Relaxed surfaces of Sm3Pd2Ge3 (Cmcm)

Miller indices refer to the conventional cell with roughly a = 4.4 Å, b = 10.7 Å, c = 14.7 Å. A slab's termination, or an adsorbate's site, needn't be the most stable one. Unless it was free, the lattice is the bulk crystal's, which may come from another functional.

A (001) slab (6 Ge, 4 Pd and 6 Sm atoms), relaxed in RPBE with the first 10 atoms held:
16
Lattice="4.4326 0 0 2.2163 5.4132 0 0 0 28.1991" pbc="T T F"
Sm 4.433 1.448 6.471
Ge 2.216 3.588 6.509
Sm 4.433 4.37 8.554
Pd 2.216 2.042 8.662
Ge 4.433 1.191 9.609
Ge 2.216 4.222 10.774
Pd 4.433 3.269 11.683
Sm 2.216 1.014 11.796
Ge 4.433 1.743 13.903
Sm 2.216 3.983 13.903
Sm 2.216 0.976 15.952
Pd 4.433 3.283 16.098
Ge 2.216 4.31 17.004
Pd 2.216 2.175 18.528
Ge 4.433 0.941 18.821
Sm 4.433 4.266 19.108

A (001) slab with H added as an adsorbate (12 Ge, 1 H, 8 Pd and 12 Sm atoms), relaxed in RPBE with the first 22 atoms held:
33
Lattice="2.2163 5.4132 0 -6.6489 5.4132 0 0 0 28.1991" pbc="T T F"
Sm -4.433 4.272 6.56
Sm 0 4.272 6.56
Ge 0 0.945 6.847
Ge -2.216 6.358 6.847
Pd -2.216 2.189 7.119
Pd -4.433 7.602 7.119
Ge -2.216 4.312 8.672
Ge -4.433 9.725 8.672
Pd 0 3.269 9.576
Pd -2.216 8.682 9.576
Sm -4.433 6.428 9.689
Sm 0 6.428 9.689
Ge 0 1.743 11.796
Sm -2.216 3.983 11.796
Ge -2.216 7.156 11.796
Sm -4.433 9.396 11.796
Sm -4.433 6.428 13.903
Sm 0 6.428 13.903
Pd 0 3.269 14.016
Pd -2.216 8.682 14.016
Ge -2.216 4.222 14.925
Ge -4.433 9.635 14.925
Ge -2.211 6.68 16.042
Ge -0.011 1.248 16.052
Pd -4.43 7.699 16.774
Pd -2.227 2.102 17.006
Sm -0.049 4.461 17.159
Sm -4.399 4.512 17.266
Ge -4.474 9.083 19.042
H -4.418 5.893 19.124
Sm 0.16 1.427 19.186
Ge -2.182 3.565 19.163
Sm -2.368 6.849 19.177

A (001) slab with H added as an adsorbate (12 Ge, 1 H, 8 Pd and 12 Sm atoms), relaxed in RPBE with the first 22 atoms held:
33
Lattice="2.2163 5.4132 0 -6.6489 5.4132 0 0 0 28.1991" pbc="T T F"
Sm -4.433 4.272 6.56
Sm 0 4.272 6.56
Ge 0 0.945 6.847
Ge -2.216 6.358 6.847
Pd -2.216 2.189 7.119
Pd -4.433 7.602 7.119
Ge -2.216 4.312 8.672
Ge -4.433 9.725 8.672
Pd 0 3.269 9.576
Pd -2.216 8.682 9.576
Sm -4.433 6.428 9.689
Sm 0 6.428 9.689
Ge 0 1.743 11.796
Sm -2.216 3.983 11.796
Ge -2.216 7.156 11.796
Sm -4.433 9.396 11.796
Sm -4.433 6.428 13.903
Sm 0 6.428 13.903
Pd 0 3.269 14.016
Pd -2.216 8.682 14.016
Ge -2.216 4.222 14.925
Ge -4.433 9.635 14.925
Ge -2.218 6.64 16.039
Ge 0.003 1.16 16.119
Pd -2.222 2.05 17.04
Pd -4.428 7.499 17.018
Sm -4.378 4.396 17.11
Sm -0.051 4.393 17.101
Ge -4.433 9.124 19.068
Sm -0.022 1.539 19.196
Ge -2.217 3.617 19.209
Sm -2.198 6.871 19.16
H -4.426 7.976 20.303

A (001) slab with H added as an adsorbate (12 Ge, 1 H, 8 Pd and 12 Sm atoms), relaxed in RPBE with the first 20 atoms held:
33
Lattice="2.2163 5.4132 0 -6.6489 5.4132 0 0 0 28.1991" pbc="T T F"
Sm 0 1.448 6.471
Ge -2.216 3.588 6.509
Sm -2.216 6.861 6.471
Ge -4.433 9.001 6.509
Sm -4.433 4.37 8.554
Sm 0 4.37 8.554
Pd -2.216 2.042 8.662
Pd -4.433 7.455 8.662
Ge 0 1.191 9.609
Ge -2.216 6.604 9.609
Ge -2.216 4.222 10.774
Ge -4.433 9.635 10.774
Pd 0 3.269 11.683
Pd -2.216 8.682 11.683
Sm -4.433 6.428 11.796
Sm 0 6.428 11.796
Ge 0 1.743 13.903
Sm -2.216 3.983 13.903
Ge -2.216 7.156 13.903
Sm -4.433 9.396 13.903
Sm -0.004 6.374 15.934
Sm -4.425 6.426 16.029
Pd -2.185 8.692 16.127
Pd -0.022 3.22 16.165
Ge -4.438 9.7 16.927
Ge -2.206 4.356 17.012
Ge -0.029 1.058 18.485
Pd -2.266 2.262 18.503
Ge -2.206 6.368 18.762
Pd -4.433 7.628 18.788
Sm -4.551 4.313 19.161
Sm 0.107 4.307 19.163
H -4.43 8.906 20.101
